Relaxed crystal structures

ScFeGe (P-62m), no spin, relaxed in r2SCAN:
{"group": "P-62m", "cell": {"a": 6.749, "c": 3.425}, "sites": [["Sc", "3f", 0.3997, 0, 0], ["Fe", "3g", 0.7523, 0, 0.5], ["Ge", "1a", 0, 0, 0], ["Ge", "2d", "1/3", "2/3", 0.5]]}

UFeGe (P21/m), relaxed in r2SCAN:
{"group": "P2_1/m", "cell": {"a": 6.89, "b": 4.445, "c": 7.06, "beta": 93.71}, "sites": [["U", "2e", 0.1893, 0.25, 0.4816], ["U", "2e", 0.2787, 0.25, 0.9664], ["Fe", "2e", 0.5408, 0.25, 0.6505], ["Fe", "2e", 0.9713, 0.25, 0.2654], ["Ge", "2e", 0.5994, 0.25, 0.2938], ["Ge", "2e", 0.8781, 0.25, 0.8045]]}

MnFeAl (Pnma), relaxed in r2SCAN:
{"group": "Pnma", "cell": {"a": 4.905, "b": 4.166, "c": 7.723}, "sites": [["Mn", "4c", 0.1233, 0.25, 0.1718], ["Fe", "4c", 0.1384, 0.25, 0.5138], ["Al", "4c", 0.1791, 0.25, 0.8429]]}
